Relaxed structures: I4mm Pb2ZrTiO6(110) [perovskite (100)] on P21/c As2Se3(010)

3 cells of Pb2ZrTiO6(110) on 2 of As2Se3(010), with [001] along [100]; the film is strained by +4.0% and +0.5% in the plane and −1.3% along its normal. The learned potential PET-MAD placed the film on the substrate, for up to three pairs of terminations. DFT then relaxed up to 6 Å on each side of the interface, with the rest of the substrate held and the rest of the film rigid, and the same atoms of each slab alone.

The strained slab of I4mm Pb2ZrTiO6(110) [perovskite (100)] alone (90 O, 30 Pb, 15 Ti and 15 Zr atoms), relaxed in r2SCAN+rVV10:
150
Lattice="-8.6126 0 0 -4.197 -12.1222 0 0 0 32" pbc="T T F"
O -8.466 -10.862 6.99
O -10.865 -8.771 7.002
O -8.517 -6.676 6.991
O -4.251 -10.715 7.118
O -4.269 -6.819 7.08
O -2.077 -4.67 7.133
O -8.522 -2.839 7.1
O -4.239 -2.578 7.119
O -6.416 -0.739 7.131
Zr -8.958 -8.766 7.172
Zr -4.308 -4.798 7.242
O -6.317 -4.721 7.25
Zr -8.661 -0.619 7.246
O -6.192 -8.766 7.263
Ti -4.257 -8.749 7.333
Ti -8.905 -4.75 7.262
Ti -4.628 -0.662 7.265
O -2.054 -0.701 7.257
Pb -6.615 -10.725 8.554
Pb -6.678 -6.81 8.583
Pb -6.718 -2.912 8.706
Pb -2.441 -2.504 8.761
O -8.572 -4.75 9.026
O -4.311 -0.658 9.033
O -8.619 -8.76 9.076
O -4.085 -8.743 9.122
O -4.17 -4.759 9.181
O -8.512 -0.664 9.183
Pb -11.012 -10.835 9.463
Pb -2.412 -6.687 9.52
O -4.109 -10.819 11.116
O -10.57 -8.774 11.086
Ti -8.714 -8.798 11.109
O -6.502 -8.708 11.118
O -4.141 -6.698 11.133
O -2.106 -4.793 11.106
Zr -8.762 -4.748 11.127
O -6.335 -4.711 11.133
Ti -4.549 -4.678 11.134
Ti -0.275 -0.782 11.137
Zr -4.498 -0.678 11.125
O -2.07 -0.734 11.131
O -6.453 -0.513 11.118
O -8.477 -10.708 11.155
Zr -4.585 -8.774 11.161
O -8.521 -6.806 11.151
O -4.224 -2.767 11.152
O -8.54 -2.635 11.17
Pb -11.146 -10.896 13.023
O -8.435 -8.721 13.035
Pb -6.877 -6.855 13.023
O -4.165 -4.68 13.035
Pb -2.607 -2.814 13.023
O -8.508 -0.639 13.035
Pb -6.842 -10.901 13.161
O -4.127 -8.727 13.163
Pb -2.572 -6.86 13.161
O -8.469 -4.687 13.163
Pb -6.915 -2.82 13.161
O -4.199 -0.646 13.163
O -8.424 -10.829 15.081
O -4.136 -10.719 15.087
Zr -8.797 -8.78 15.081
O -6.299 -8.757 15.086
Ti -4.49 -8.826 15.083
O -10.736 -8.657 15.085
O -4.154 -6.788 15.081
O -8.478 -6.678 15.087
Ti -8.833 -4.785 15.083
Zr -4.527 -4.74 15.081
O -2.03 -4.716 15.086
O -6.466 -4.616 15.085
O -8.497 -2.748 15.081
O -4.208 -2.637 15.087
O -6.372 -0.676 15.086
Ti -4.563 -0.745 15.083
Zr -0.257 -0.699 15.081
O -2.196 -0.575 15.085
Pb -6.84 -10.896 16.99
O -4.128 -8.721 17.002
Pb -2.57 -6.855 16.99
O -8.471 -4.68 17.002
Pb -6.913 -2.814 16.99
O -4.201 -0.639 17.002
Pb -11.149 -10.901 17.127
O -8.433 -8.727 17.13
Pb -6.879 -6.86 17.127
O -4.163 -4.687 17.13
Pb -2.609 -2.82 17.127
O -8.506 -0.646 17.13
O -4.118 -10.829 19.048
Ti -8.796 -8.826 19.05
Zr -4.491 -8.78 19.048
O -8.461 -6.788 19.048
Ti -4.526 -4.785 19.05
Zr -8.833 -4.74 19.048
O -4.191 -2.748 19.048
Ti -8.869 -0.745 19.05
Zr -4.563 -0.699 19.048
O -8.442 -10.719 19.054
O -10.606 -8.757 19.052
O -6.43 -8.657 19.052
O -4.172 -6.678 19.054
O -6.336 -4.716 19.052
O -2.16 -4.616 19.052
O -8.515 -2.637 19.054
O -2.066 -0.676 19.052
O -6.503 -0.575 19.052
Pb -11.147 -10.884 20.913
Pb -6.877 -6.843 20.913
Pb -2.607 -2.803 20.913
Pb -6.828 -10.913 21.044
O -8.425 -8.724 20.958
Pb -2.558 -6.873 21.044
O -4.155 -4.684 20.958
Pb -6.901 -2.832 21.044
O -8.498 -0.643 20.958
O -4.112 -8.714 21.094
O -8.454 -4.673 21.094
O -4.185 -0.632 21.094
O -3.868 -10.716 22.932
O -8.211 -6.675 22.932
O -3.941 -2.634 22.932
O -6.333 -9.021 23.016
Ti -4.549 -8.847 23.039
O -2.063 -4.98 23.016
Ti -8.892 -4.806 23.039
O -6.406 -0.939 23.016
Ti -4.622 -0.765 23.039
O -8.609 -10.864 23.123
Zr -8.738 -8.779 23.069
O -10.681 -8.398 23.053
O -4.339 -6.824 23.123
Zr -4.468 -4.739 23.069
O -6.411 -4.357 23.053
O -8.682 -2.783 23.123
Zr -8.81 -0.698 23.069
O -2.141 -0.316 23.053
Pb -6.956 -11.091 24.83
Pb -2.686 -7.05 24.83
Pb -7.029 -3.01 24.83
O -4.112 -8.899 24.872
O -8.455 -4.859 24.872
O -4.185 -0.818 24.872
Pb -11.335 -10.788 24.976
O -8.436 -8.482 25.021
Pb -7.065 -6.747 24.976
O -4.166 -4.441 25.021
Pb -2.795 -2.706 24.976
O -8.509 -0.401 25.021

The interface (40 As, 90 O, 30 Pb, 60 Se, 15 Ti and 15 Zr atoms), relaxed in r2SCAN+rVV10:
250
Lattice="-8.6126 0 0 -4.197 -12.1222 0 0 0 57.6" pbc="T T F"
Se -6.19 -1.753 7.085
Se -1.883 -1.753 7.085
Se -10.43 -7.161 7.24
Se -6.124 -7.161 7.24
As -4.65 -0.072 7.934
As -0.344 -0.072 7.934
As -8.87 -8.825 8.076
As -4.563 -8.825 8.076
Se -8.172 -4.483 8.134
Se -3.866 -4.483 8.134
Se -10.278 -10.549 9.073
Se -5.971 -10.549 9.073
As -6.758 -2.776 9.168
As -2.452 -2.776 9.168
As -6.758 -6.098 9.287
As -2.452 -6.098 9.287
Se -8.332 -1.118 9.992
Se -4.026 -1.118 9.992
Se -8.287 -7.797 10.169
Se -3.981 -7.797 10.169
Se -8.686 -4.201 12.069
Se -4.38 -4.201 12.069
Se -8.632 -10.938 12.354
Se -4.326 -10.938 12.354
As -10.194 -5.927 12.916
As -5.888 -5.927 12.916
As -10.201 -9.264 13.135
As -5.895 -9.264 13.135
Se -6.698 -1.472 13.181
Se -2.392 -1.472 13.181
Se -8.796 -7.533 14.142
Se -4.49 -7.533 14.142
As -8.103 -3.203 14.188
As -3.797 -3.203 14.188
As -12.293 -11.988 14.406
As -7.986 -11.988 14.406
Se -6.534 -4.877 14.969
Se -2.227 -4.877 14.969
Se -10.785 -10.262 15.254
Se -6.478 -10.262 15.254
Se -6.331 -1.86 17.06
Se -2.025 -1.86 17.06
Se -10.582 -7.246 17.345
Se -6.276 -7.246 17.345
As -4.823 -0.134 17.907
As -0.517 -0.134 17.907
As -9.013 -8.92 18.126
As -4.707 -8.92 18.126
Se -8.32 -4.589 18.172
Se -4.013 -4.589 18.172
Se -10.418 -10.65 19.132
Se -6.112 -10.65 19.132
As -6.914 -2.859 19.179
As -2.608 -2.859 19.179
As -6.922 -6.195 19.397
As -2.615 -6.195 19.397
Se -8.484 -1.185 19.96
Se -4.177 -1.185 19.96
Se -8.43 -7.921 20.245
Se -4.123 -7.921 20.245
Se -8.686 -4.201 22.051
Se -4.38 -4.201 22.051
Se -8.632 -10.938 22.336
Se -4.326 -10.938 22.336
As -10.194 -5.927 22.898
As -5.888 -5.927 22.898
As -10.201 -9.264 23.117
As -5.895 -9.264 23.117
Se -6.698 -1.472 23.163
Se -2.392 -1.472 23.163
Se -8.796 -7.533 24.123
Se -4.49 -7.533 24.123
As -8.103 -3.203 24.17
As -3.797 -3.203 24.17
As -12.293 -11.988 24.388
As -7.986 -11.988 24.388
Se -6.534 -4.877 24.951
Se -2.227 -4.877 24.951
Se -10.785 -10.262 25.236
Se -6.478 -10.262 25.236
Se -6.113 -1.82 27.154
Se -1.815 -1.831 27.184
Se -10.367 -7.174 27.323
Se -6.058 -7.171 27.327
As -4.605 -0.07 27.95
As -0.311 -0.076 27.962
As -8.798 -8.865 28.067
As -4.494 -8.863 28.06
Se -8.132 -4.521 28.252
Se -3.822 -4.506 28.264
Se -10.19 -10.572 29.142
Se -5.899 -10.571 29.139
As -6.738 -2.808 29.26
As -2.429 -2.8 29.313
As -6.702 -6.156 29.412
As -2.407 -6.159 29.396
Se -8.276 -1.105 30.034
Se -3.983 -1.09 30.042
Se -3.937 -7.86 30.178
Se -8.237 -7.846 30.181
O -7.545 -6.185 32.492
O -3.163 -2.291 32.526
O -11.709 -10.503 32.605
Pb -6.102 -4.442 32.602
Pb -1.842 -0.477 32.626
O -7.499 -10.747 32.694
Pb -6.067 -8.951 32.699
Pb -10.371 -8.695 32.659
O -3.107 -6.672 32.685
Pb -10.261 -4.846 32.739
O -7.527 -2.593 32.665
Pb -6.122 -0.607 32.745
O -7.659 -8.642 34.417
O -5.479 -10.327 34.497
O -5.404 -6.735 34.51
Zr -7.768 -6.566 34.463
Ti -3.609 -6.627 34.503
O -9.721 -6.229 34.525
O -3.351 -4.622 34.472
Ti -7.927 -2.579 34.516
Zr -3.548 -2.547 34.482
O -5.491 -2.226 34.495
O -7.715 -0.577 34.532
O -9.674 -10.811 34.587
Ti -7.876 -10.691 34.553
Zr -12.145 -10.626 34.558
O -3.041 -8.532 34.628
O -7.307 -4.452 34.622
O -1.108 -2.729 34.571
O -3.097 -0.44 34.657
O -7.453 -10.509 36.47
Pb -5.928 -8.647 36.542
O -3.18 -6.525 36.455
Pb -1.633 -4.66 36.486
O -7.5 -2.487 36.474
Pb -5.964 -0.634 36.506
O -11.756 -10.571 36.613
Pb -10.22 -8.677 36.636
O -7.476 -6.546 36.584
Pb -5.941 -4.621 36.635
O -3.22 -2.498 36.594
Pb -1.672 -0.645 36.648
Ti -12.129 -10.666 38.509
Zr -7.823 -10.621 38.507
O -5.326 -10.598 38.512
O -9.763 -10.497 38.511
O -3.181 -8.629 38.507
O -7.505 -8.518 38.513
O -9.669 -6.557 38.512
Ti -7.859 -6.626 38.509
Zr -3.554 -6.58 38.507
O -5.493 -6.456 38.511
O -7.524 -4.588 38.507
O -3.235 -4.478 38.513
Ti -3.589 -2.585 38.509
Zr -7.896 -2.539 38.507
O -5.399 -2.516 38.512
O -1.223 -2.416 38.511
O -3.254 -0.547 38.507
O -7.578 -0.437 38.513
O -11.768 -10.561 40.427
Pb -10.209 -8.695 40.416
O -7.498 -6.521 40.427
Pb -5.939 -4.655 40.416
O -3.228 -2.48 40.427
Pb -1.67 -0.614 40.416
O -7.459 -10.568 40.556
Pb -5.905 -8.701 40.553
O -3.189 -6.527 40.556
Pb -1.635 -4.66 40.553
O -7.532 -2.486 40.556
Pb -5.978 -0.619 40.553
Ti -7.823 -10.666 42.475
Zr -12.13 -10.621 42.473
O -9.632 -10.598 42.478
O -5.456 -10.497 42.478
O -7.487 -8.629 42.473
O -3.198 -8.518 42.48
Zr -7.86 -6.58 42.473
O -5.362 -6.557 42.478
Ti -3.553 -6.626 42.475
O -9.799 -6.456 42.478
O -3.217 -4.588 42.473
O -7.541 -4.478 42.48
Ti -7.896 -2.585 42.475
Zr -3.59 -2.539 42.473
O -1.093 -2.516 42.478
O -5.529 -2.416 42.478
O -7.56 -0.547 42.473
O -3.271 -0.437 42.48
O -7.461 -10.561 44.394
Pb -5.903 -8.695 44.382
O -3.191 -6.521 44.394
Pb -1.633 -4.655 44.382
O -7.534 -2.48 44.394
Pb -5.976 -0.614 44.382
O -11.766 -10.568 44.522
Pb -10.211 -8.701 44.519
O -7.496 -6.527 44.522
Pb -5.942 -4.66 44.519
O -3.226 -2.486 44.522
Pb -1.672 -0.619 44.519
Ti -12.115 -10.684 46.427
Zr -7.824 -10.604 46.414
O -9.751 -10.47 46.42
O -3.172 -8.633 46.433
O -7.5 -8.52 46.41
Ti -7.845 -6.643 46.427
Zr -3.554 -6.563 46.414
O -5.481 -6.429 46.42
O -7.515 -4.592 46.433
O -3.23 -4.48 46.41
Ti -3.575 -2.603 46.427
Zr -7.897 -2.523 46.414
O -1.212 -2.388 46.42
O -3.245 -0.551 46.433
O -7.572 -0.439 46.41
O -5.299 -10.671 46.46
O -9.642 -6.631 46.46
O -5.372 -2.59 46.46
Pb -10.159 -8.646 48.343
Pb -5.89 -4.605 48.343
Pb -1.62 -0.565 48.343
O -11.786 -10.56 48.394
O -7.516 -6.519 48.394
O -3.247 -2.478 48.394
O -7.512 -10.648 48.479
O -3.242 -6.607 48.479
O -7.585 -2.567 48.479
Pb -5.72 -8.785 48.821
Pb -10.062 -4.744 48.821
Pb -5.792 -0.703 48.821
Zr -12.017 -10.656 50.329
Ti -7.856 -10.682 50.26
O -5.349 -10.609 50.297
O -9.692 -6.568 50.297
Zr -7.747 -6.615 50.329
Ti -3.586 -6.641 50.26
Ti -7.929 -2.601 50.26
Zr -3.477 -2.575 50.329
O -5.422 -2.527 50.297
O -9.652 -10.677 50.351
O -5.382 -6.636 50.351
O -1.112 -2.595 50.351
O -7.509 -8.731 50.46
O -3.273 -8.526 50.483
O -3.239 -4.69 50.46
O -7.615 -4.486 50.483
O -7.582 -0.65 50.46
O -3.346 -0.445 50.483

The strained slab of I4mm Pb2ZrTiO6(110) [perovskite (100)] alone (90 O, 30 Pb, 15 Ti and 15 Zr atoms), relaxed in r2SCAN+rVV10:
150
Lattice="-8.6126 0 0 -4.197 -12.1222 0 0 0 32" pbc="T T F"
O -11.877 -10.225 7.034
O -7.606 -6.187 7.034
O -3.342 -2.14 7.034
Pb -10.384 -8.6 7.09
Pb -6.114 -4.56 7.091
Pb -1.846 -0.516 7.09
O -7.381 -10.737 7.179
Pb -5.896 -8.943 7.229
O -3.111 -6.697 7.179
Pb -10.238 -4.904 7.229
O -7.452 -2.657 7.179
Pb -5.966 -0.864 7.228
O -7.619 -8.661 8.934
O -3.349 -4.62 8.931
O -7.692 -0.58 8.933
O -9.649 -10.822 8.995
Ti -7.846 -10.679 9.008
Zr -12.04 -10.639 8.983
O -5.383 -10.267 9.032
O -5.379 -6.782 8.994
Zr -7.77 -6.597 8.984
Ti -3.576 -6.639 9.007
O -9.726 -6.226 9.032
O -1.11 -2.74 8.992
Ti -7.919 -2.597 9.007
Zr -3.5 -2.556 8.984
O -5.456 -2.186 9.034
O -11.551 -8.504 9.144
O -7.281 -4.464 9.144
O -3.011 -0.422 9.144
O -7.437 -10.532 10.954
Pb -5.877 -8.701 11.009
O -3.168 -6.49 10.954
Pb -10.22 -4.66 11.009
O -7.511 -2.451 10.954
Pb -5.95 -0.619 11.008
O -11.733 -10.564 11.089
Pb -10.189 -8.682 11.134
O -7.463 -6.523 11.089
Pb -5.92 -4.64 11.134
O -3.193 -2.483 11.089
Pb -1.649 -0.599 11.135
Ti -12.11 -10.656 13.001
Zr -7.804 -10.611 13
O -5.306 -10.587 13.004
O -9.743 -10.487 13.004
O -3.161 -8.618 12.999
O -7.485 -8.508 13.006
Ti -7.84 -6.615 13.001
Zr -3.534 -6.57 13
O -9.649 -6.546 13.004
O -5.473 -6.446 13.004
O -7.504 -4.578 12.999
O -3.216 -4.468 13.006
Ti -3.57 -2.575 13.001
Zr -7.877 -2.529 13
O -5.379 -2.506 13.004
O -1.204 -2.405 13.004
O -3.234 -0.537 12.999
O -7.558 -0.427 13.006
O -11.748 -10.551 14.92
Pb -10.19 -8.685 14.908
O -7.478 -6.51 14.92
Pb -5.92 -4.644 14.908
O -3.208 -2.47 14.92
Pb -1.65 -0.604 14.908
O -7.44 -10.558 15.048
Pb -5.886 -8.69 15.046
O -3.17 -6.517 15.048
Pb -1.616 -4.65 15.046
O -7.513 -2.476 15.048
Pb -5.959 -0.609 15.046
Ti -7.803 -10.656 16.968
Zr -12.11 -10.611 16.966
O -9.613 -10.587 16.971
O -5.437 -10.487 16.97
O -7.468 -8.618 16.966
O -3.179 -8.508 16.972
Zr -7.841 -6.57 16.966
Ti -3.534 -6.615 16.968
O -5.343 -6.546 16.971
O -9.78 -6.446 16.97
O -3.198 -4.578 16.966
O -7.522 -4.468 16.972
Ti -7.876 -2.575 16.968
Zr -3.571 -2.529 16.966
O -1.073 -2.506 16.971
O -5.51 -2.405 16.97
O -7.541 -0.537 16.966
O -3.252 -0.427 16.972
O -7.442 -10.551 18.886
Pb -5.884 -8.685 18.875
O -3.172 -6.51 18.886
Pb -1.614 -4.644 18.875
O -7.515 -2.47 18.886
Pb -5.957 -0.604 18.875
O -11.746 -10.558 19.015
Pb -10.192 -8.69 19.012
O -7.476 -6.517 19.015
Pb -5.922 -4.65 19.012
O -3.207 -2.476 19.015
Pb -1.652 -0.609 19.012
Ti -12.095 -10.674 20.92
Zr -7.804 -10.594 20.906
O -9.732 -10.46 20.913
O -3.153 -8.622 20.926
O -7.48 -8.51 20.902
Ti -7.825 -6.633 20.92
Zr -3.535 -6.553 20.906
O -5.462 -6.419 20.913
O -7.496 -4.582 20.926
O -3.21 -4.469 20.902
Ti -3.556 -2.592 20.92
Zr -7.877 -2.512 20.906
O -1.192 -2.378 20.913
O -3.226 -0.541 20.926
O -7.553 -0.429 20.902
O -5.28 -10.661 20.952
O -9.623 -6.62 20.952
O -5.353 -2.58 20.952
Pb -10.14 -8.636 22.836
Pb -5.87 -4.595 22.836
Pb -1.6 -0.554 22.836
O -11.767 -10.55 22.887
O -7.497 -6.509 22.887
O -3.227 -2.468 22.887
O -7.493 -10.638 22.971
O -3.223 -6.597 22.971
O -7.566 -2.556 22.971
Pb -5.7 -8.774 23.313
Pb -10.043 -4.734 23.313
Pb -5.773 -0.693 23.313
O -9.633 -10.666 24.844
Ti -7.837 -10.672 24.753
Zr -11.998 -10.646 24.822
O -5.33 -10.598 24.789
O -9.673 -6.558 24.789
Zr -7.728 -6.605 24.822
O -5.363 -6.626 24.844
Ti -3.567 -6.631 24.753
Ti -7.91 -2.59 24.753
Zr -3.458 -2.565 24.822
O -1.093 -2.585 24.844
O -5.403 -2.517 24.789
O -7.49 -8.721 24.953
O -3.253 -8.516 24.976
O -3.22 -4.68 24.953
O -7.596 -4.475 24.976
O -7.563 -0.639 24.953
O -3.326 -0.435 24.976
